Relaxed surfaces of ScHf9N12 (P2/m)

Miller indices refer to the conventional cell with roughly a = 10.7 Å, b = 3.2 Å, c = 8.8 Å, beta = 113.0°. A slab's termination, or an adsorbate's site, needn't be the most stable one. Unless it was free, the lattice is the bulk crystal's, which may come from another functional.

A (310) slab (45 Hf, 60 N and 5 Sc atoms), relaxed in r2SCAN:
110
Lattice="8.8625 0 0 -4.1362 13.6517 0 0 0 24.5955" pbc="T T F"
N 4.677 4.391 7.395
N 2.606 11.219 7.379
N 4.504 0.051 7.742
Hf 4.807 2.309 7.693
Hf 2.716 9.095 7.699
N 2.432 2.388 7.758
N 0.244 4.675 7.783
Hf 2.656 4.693 7.804
Sc 0.309 6.931 7.842
N 2.455 6.863 7.764
N 0.371 9.261 7.761
N -1.83 11.541 7.797
Hf 0.612 11.488 7.786
Hf 2.372 0.12 7.877
N 0.252 0.222 7.916
Hf 0.12 2.511 7.909
N 6.885 2.7 7.905
Hf 6.653 4.884 7.941
N -1.83 7.061 7.943
Hf -1.941 9.275 7.908
N 4.815 9.524 7.883
Hf 4.556 11.687 7.924
N 4.689 2.253 9.726
N 2.615 9.071 9.721
Hf 4.861 0.084 9.919
N 2.564 4.664 9.895
Hf 2.766 6.908 9.918
N 0.487 11.506 9.875
N 2.458 0.172 9.99
Hf 2.589 2.431 10.026
N 0.213 2.495 9.988
N 6.892 4.848 10.039
N 0.388 7.004 10.034
Hf 0.498 9.237 10.033
N -1.856 9.317 9.997
N 4.82 11.674 10.018
Hf 0.038 0.228 10.103
Sc 0.303 4.782 10.067
Hf -1.998 7.052 10.104
Hf 4.673 9.421 10.144
Hf -1.766 11.575 10.069
Hf 6.73 2.623 10.156
N 6.859 0.46 10.266
N 4.786 7.268 10.284
N 4.669 0.013 12.055
N 2.6 6.824 12.08
Hf 2.607 0.224 12.238
N 2.548 2.437 12.243
Hf 2.76 4.652 12.161
N 0.529 9.271 12.247
Hf 0.706 11.48 12.173
N 0.213 0.275 12.312
Sc 0.295 2.528 12.298
N 0.377 4.782 12.284
N -1.861 7.109 12.326
Hf 0.563 7.052 12.26
Hf -1.773 9.354 12.298
N 4.787 9.438 12.349
N -1.685 11.6 12.27
Hf 4.753 11.657 12.336
Hf 6.692 0.405 12.435
N 6.905 2.62 12.353
Hf 6.845 4.833 12.358
Hf 4.61 7.229 12.423
N 4.784 5.044 12.54
N 2.717 11.884 12.515
N 2.594 4.597 14.329
N 0.531 11.44 14.312
Hf 2.722 2.434 14.44
Sc 0.287 0.275 14.528
Hf 0.552 4.829 14.492
Hf -1.78 7.134 14.526
Hf 0.644 9.287 14.451
Hf -1.548 11.657 14.491
N 2.56 0.209 14.557
N 0.377 2.562 14.608
Hf 6.864 2.626 14.57
N 6.994 4.885 14.606
N 0.496 7.035 14.577
N -1.69 9.392 14.598
Hf 4.818 9.471 14.563
N 4.928 11.705 14.562
N 6.889 0.393 14.701
Hf 4.592 4.973 14.677
N 4.83 7.203 14.721
Hf 2.551 11.801 14.677
N 4.764 2.804 14.87
N 2.701 9.638 14.874
Hf 2.8 0.173 16.655
N 2.568 2.357 16.69
Hf 0.47 2.546 16.686
N 0.338 4.835 16.679
Hf 7.081 4.937 16.718
Hf 0.76 7.022 16.671
N 0.501 9.184 16.713
Hf -1.605 9.434 16.687
N -1.716 11.648 16.653
N 0.346 0.381 16.813
Hf 6.797 0.364 16.792
N 7.02 2.669 16.838
N -1.716 7.168 16.799
Hf 4.704 7.22 16.809
N 4.946 9.448 16.834
N 2.862 11.845 16.831
Sc 5.007 11.777 16.754
Hf 4.646 2.748 16.903
N 4.949 5.006 16.854
Hf 2.601 9.614 16.897
N 4.776 0.666 17.201
N 2.71 7.49 17.216

A (10-2) slab (27 Hf, 36 N and 3 Sc atoms), relaxed in r2SCAN with the first 22 atoms held:
66
Lattice="3.1817 0 0 0 19.529 0 0 0 26.5135" pbc="T T F"
Hf 0 6.205 11.929
Hf 0 3.045 11.999
N 1.591 1.485 12.13
N 1.591 4.619 12.162
N 1.591 7.648 12.159
N 1.591 11.613 12.162
N 1.591 14.642 12.159
N 1.591 17.776 12.191
Sc 0 19.395 12.16
Hf 0 16.216 12.322
Hf 0 13.056 12.392
Hf 1.591 7.88 14.236
Hf 1.591 10.983 14.166
N 0 6.264 14.344
N 0 3.099 14.406
Hf 1.591 4.681 14.375
N 0 9.43 14.363
N 0 12.47 14.377
N 0 16.422 14.373
N 0 19.462 14.388
Hf 1.591 1.483 14.514
Hf 1.591 17.909 14.584
N 1.591 14.42 7.576
N 1.591 5.158 7.724
N 1.591 11.359 7.732
Hf 0 16.09 7.732
N 1.591 2.201 7.779
Sc 0 9.778 7.776
Hf 0 12.919 7.832
N 1.591 17.368 7.771
N 1.591 8.196 7.851
Hf 0 3.48 7.977
Hf 0 6.584 7.957
Hf 1.591 1.409 9.639
Hf 1.591 17.82 9.761
N 0 9.826 9.936
Hf 1.591 14.534 9.929
N 0 16.186 9.927
N 0 19.351 9.922
N 0 2.861 9.956
N 0 6.811 9.958
N 0 12.976 10.03
Hf 1.591 11.395 10.087
Hf 1.591 8.313 10.166
Hf 0 15.785 16.323
Hf 0 12.645 16.44
N 1.591 11.094 16.511
N 1.591 1.692 16.584
N 1.591 4.716 16.6
N 1.591 7.876 16.629
Sc 0 9.527 16.581
N 1.591 14.255 16.626
N 1.591 17.253 16.583
Hf 0 6.276 16.804
Hf 0 3.12 16.919
Hf 1.591 1.047 18.554
Hf 1.591 17.477 18.582
Hf 1.591 11.165 18.688
Hf 1.591 14.273 18.727
N 0 15.844 18.727
N 0 2.324 18.771
N 0 6.719 18.78
Hf 1.591 8.006 18.798
N 0 12.742 18.847
N 0 18.897 18.813
N 0 9.66 18.919

A (10-1) slab (18 Hf, 24 N and 2 Sc atoms), relaxed in r2SCAN with the first 22 atoms held:
44
Lattice="3.1817 0 0 0 10.8442 0 0 0 31.2979" pbc="T T F"
Hf 1.591 4.535 11.862
Hf 0 10.014 12.293
N 0 5.899 12.611
N 1.591 0.713 12.728
Hf 1.591 7.397 13.065
Hf 0 2.083 13.52
N 0 8.668 13.865
N 1.591 3.56 14.038
Sc 0 5.05 14.671
N 1.591 6.541 15.304
N 0 1.433 15.476
Hf 0 8.018 15.821
Hf 1.591 2.704 16.276
N 1.591 9.388 16.613
N 0 4.201 16.731
Hf 0 0.087 17.049
Hf 1.591 5.565 17.479
N 1.591 1.31 17.848
N 0 7.084 18.041
Hf 1.591 8.541 18.659
N 0 9.998 19.277
N 1.591 4.928 19.471
N 0 5.47 7.641
Hf 1.591 6.502 8.355
N 1.591 2.589 8.826
N 0 8.196 8.818
Hf 0 3.92 8.994
Hf 1.591 9.344 9.557
N 1.591 5.226 9.969
N 0 0.037 10.177
Hf 1.591 1.557 10.503
N 0 2.997 11.392
N 1.591 8.775 11.522
Hf 1.591 0.675 19.827
Hf 0 6.213 20.253
N 0 2.025 20.597
N 1.591 7.677 20.818
Hf 1.591 3.53 20.973
Hf 0 9.174 21.281
N 0 4.798 21.89
N 1.591 10.538 21.971
Sc 0 1.115 22.574
N 1.591 2.628 23.212
Hf 0 3.989 23.675
